Relaxed point defects in Dy3YSe6 (R-3)

Each is one defect in a periodic cell, named by the atoms that it adds and removes. Nearby atoms may have rearranged, and its site needn't be the most stable one. Unless it was free, the lattice is the bulk crystal's, which may come from another functional.

Ca in place of one Dy atom (CaDy17Se36Y6, charge +1), relaxed in r2SCAN:
60
Lattice="5.9553 -10.3149 0 -5.9553 -10.3149 0 0 0 -14.2265" pbc="T T T"
Se -1.287 -15.581 -13.424
Se 2.49 -13.789 -13.377
Se -1.214 -11.559 -13.332
Se 0.826 -2.143 -12.606
Dy 0.552 -9.541 -12.435
Dy -2.944 -6.09 -12.356
Dy 1.99 -4.704 -12.447
Se 4.577 -9.736 -11.961
Se -5.015 -8.975 -11.972
Y 0.075 -13.637 -11.876
Dy 4.196 -12.561 -11.366
Se 1.959 -7.327 -11.442
Dy -3.134 -11.076 -11.264
Se -1.761 -8.496 -11.306
Se -0.756 -4.865 -11.293
Ca -1.136 -17.309 -11.076
Se 1.567 -11.464 -10.621
Se -2.367 -13.709 -10.354
Se 1.208 -15.695 -10.307
Y -0.043 -6.916 -9.507
Se 4.609 -12.355 -8.612
Se -1.011 -18.404 -8.466
Se -3.537 -10.59 -8.541
Se 0.779 -8.911 -7.773
Se 1.337 -5.244 -7.756
Dy 1.951 -11.5 -7.719
Se -2.13 -6.589 -7.713
Dy 1.013 -16.548 -7.564
Dy -2.915 -13.271 -7.578
Y 5.943 -10.322 -7.094
Se -0.73 -11.763 -6.597
Dy -1.909 -9.175 -6.61
Dy 2.913 -7.437 -6.609
Dy -0.997 -4.124 -6.618
Se -1.355 -15.439 -6.487
Se 2.158 -14.061 -6.522
Se 3.485 -10.19 -5.667
Se -4.551 -8.359 -5.618
Se 1.029 -2.234 -5.641
Y 0.03 -13.729 -4.772
Se -1.351 -8.914 -3.845
Se 2.412 -7.1 -3.841
Se -1.047 -4.736 -3.842
Se 0.791 -15.782 -3.019
Se -2.129 -13.417 -3.026
Se 1.364 -12.099 -2.92
Dy 3.046 -9.793 -2.923
Dy -4.021 -8.062 -2.892
Dy 1.01 -2.836 -2.899
Y -0.004 -6.916 -2.366
Dy -1.902 -15.99 -1.901
Dy 2.918 -14.34 -1.9
Dy -0.986 -10.989 -1.894
Se 4.608 -12.013 -1.813
Se -3.796 -10.648 -1.78
Se -0.781 -18.615 -1.747
Se 1.081 -9.125 -0.884
Se 1.383 -4.923 -0.94
Se -2.455 -6.725 -0.843
Y -5.918 -10.357 -0.14

Ca in place of one Dy atom (CaDy47Se96Y16, charge -1), relaxed in r2SCAN:
160
Lattice="11.9106 6.8766 9.4844 -11.9106 6.8766 9.4844 0 -13.7532 9.4844" pbc="T T T"
Y 0.008 -0.006 0.027
Y 5.964 3.44 4.759
Se -1.368 -2.003 5.644
Se 2.416 -0.196 5.644
Se -1.034 2.193 5.695
Se 1.346 -5.2 6.527
Se -5.17 1.43 6.529
Se 3.831 3.759 6.542
Dy 3.034 -2.905 6.609
Dy -4.027 -1.181 6.615
Dy 0.988 4.071 6.601
Y -0.008 0.016 7.124
Dy -0.994 -4.079 7.627
Dy 4.031 1.17 7.619
Dy -3.012 2.885 7.616
Se -3.826 -3.773 7.705
Se 5.177 -1.439 7.704
Se -1.35 5.204 7.713
Se 1.055 -2.189 8.59
Se -2.425 0.159 8.618
Se 1.392 1.995 8.609
Y -5.949 -3.447 9.493
Y 5.952 -3.449 9.488
Y 0 6.874 9.489
Se -1.386 -8.787 10.325
Se 2.422 -7.069 10.373
Se -1.041 -4.686 10.391
Se -7.321 1.436 10.379
Se 4.589 1.426 10.382
Se -3.53 3.243 10.385
Se 8.362 3.226 10.379
Se -6.997 5.619 10.379
Se 4.899 5.614 10.382
Se 1.423 -12.108 11.227
Se 9.726 7.111 11.179
Dy -4.013 -8.077 11.339
Se -5.168 -5.458 11.269
Se 3.828 -3.125 11.274
Se -4.608 -1.767 11.281
Se 7.304 -1.771 11.271
Se -11.128 4.853 11.282
Se 0.778 4.863 11.273
Se -2.127 7.196 11.278
Dy 3.033 -9.799 11.373
Dy 0.993 -2.804 11.353
Dy -2.922 0.529 11.366
Dy 8.987 0.524 11.355
Dy -9.986 2.257 11.36
Dy 1.929 2.255 11.359
Dy -4.954 7.509 11.358
Dy 6.953 7.516 11.354
Y 0.007 -6.908 11.864
Y -5.951 3.434 11.859
Y 5.952 3.431 11.859
Ca -0.993 -10.969 12.34
Se -3.872 -10.657 12.391
Se 5.19 -8.319 12.444
Dy 4.015 -5.721 12.361
Dy -3.029 -3.989 12.363
Dy -6.95 -0.642 12.361
Dy 4.958 -0.649 12.357
Se -9.779 -0.335 12.445
Se 2.13 -0.333 12.448
Se 11.125 1.995 12.432
Dy -1.926 4.606 12.361
Dy 9.966 4.61 12.357
Dy 2.919 6.334 12.361
Dy -8.989 6.355 12.355
Se -1.349 -1.685 12.457
Se -0.778 2.001 12.45
Se -7.275 8.625 12.473
Se 4.587 8.622 12.452
Se -2.416 -6.699 13.335
Se 1.362 -4.869 13.332
Se -4.909 1.248 13.341
Se 7.002 1.241 13.336
Se -8.366 3.61 13.335
Se 3.537 3.618 13.341
Se -4.582 5.433 13.343
Se 7.306 5.426 13.346
Se 1.144 -9.006 13.364
Y 0.003 -0.005 14.231
Y 11.91 0 14.224
Se 4.576 -5.451 15.118
Se -7.32 -5.44 15.121
Se -3.537 -3.629 15.123
Se 8.365 -3.636 15.121
Se -6.998 -1.256 15.121
Se 4.898 -1.255 15.116
Se -1.368 4.87 15.125
Se 2.419 6.681 15.125
Se -1.04 9.046 15.119
Se -4.609 -8.648 16.016
Se 7.309 -8.638 16.032
Se -11.126 -2.01 15.999
Se 0.78 -2.009 16.018
Se -2.126 0.323 16.014
Se 9.779 0.33 16.001
Se 1.348 1.675 16.017
Se -5.163 8.304 16.022
Se 3.836 10.63 16.007
Dy -2.926 -6.353 16.093
Dy 8.993 -6.344 16.113
Dy -9.985 -4.62 16.109
Dy 1.923 -4.623 16.091
Dy -4.957 0.632 16.099
Dy 6.95 0.631 16.098
Dy 3.035 3.97 16.1
Dy -4.028 5.697 16.104
Dy 1.008 10.943 16.096
Y -5.954 -3.444 16.601
Y 5.948 -3.445 16.59
Y 0.005 6.868 16.604
Dy -6.957 -7.527 17.097
Dy 4.953 -7.522 17.107
Dy -1.926 -2.269 17.102
Dy 9.988 -2.253 17.104
Dy -8.99 -0.544 17.103
Dy 2.924 -0.543 17.107
Dy -0.996 2.794 17.105
Dy 4.037 8.048 17.1
Dy -3.02 9.778 17.105
Se -9.787 -7.217 17.171
Se 2.128 -7.202 17.2
Se -0.784 -4.876 17.187
Se 11.131 -4.871 17.196
Se -7.3 1.751 17.182
Se 4.608 1.755 17.189
Se -3.825 3.106 17.191
Se 5.175 5.438 17.194
Se -1.331 12.066 17.172
Se -4.909 -5.631 18.078
Se 6.983 -5.625 18.071
Se -8.366 -3.25 18.074
Se 3.534 -3.258 18.077
Se -4.583 -1.443 18.08
Se 7.303 -1.445 18.064
Se 1.049 4.68 18.083
Se -2.408 7.052 18.081
Se 1.374 8.866 18.081
Se -1.365 -2.004 19.863
Se 2.414 -0.187 19.864
Se -1.047 2.179 19.867
Se 1.344 -5.2 20.756
Dy 3.035 -2.909 20.841
Dy -4.027 -1.181 20.844
Se -5.177 1.425 20.759
Se 3.829 3.762 20.753
Dy 0.999 4.068 20.846
Y 0.001 -0.005 21.347
Dy -0.995 -4.083 21.845
Dy 4.034 1.172 21.845
Se -3.82 -3.768 21.937
Se 5.16 -1.428 21.931
Dy -3.035 2.89 21.852
Se -1.347 5.182 21.933
Se 1.047 -2.194 22.818
Se -2.415 0.177 22.828
Se 1.373 1.992 22.826
Y 5.969 -3.445 23.688
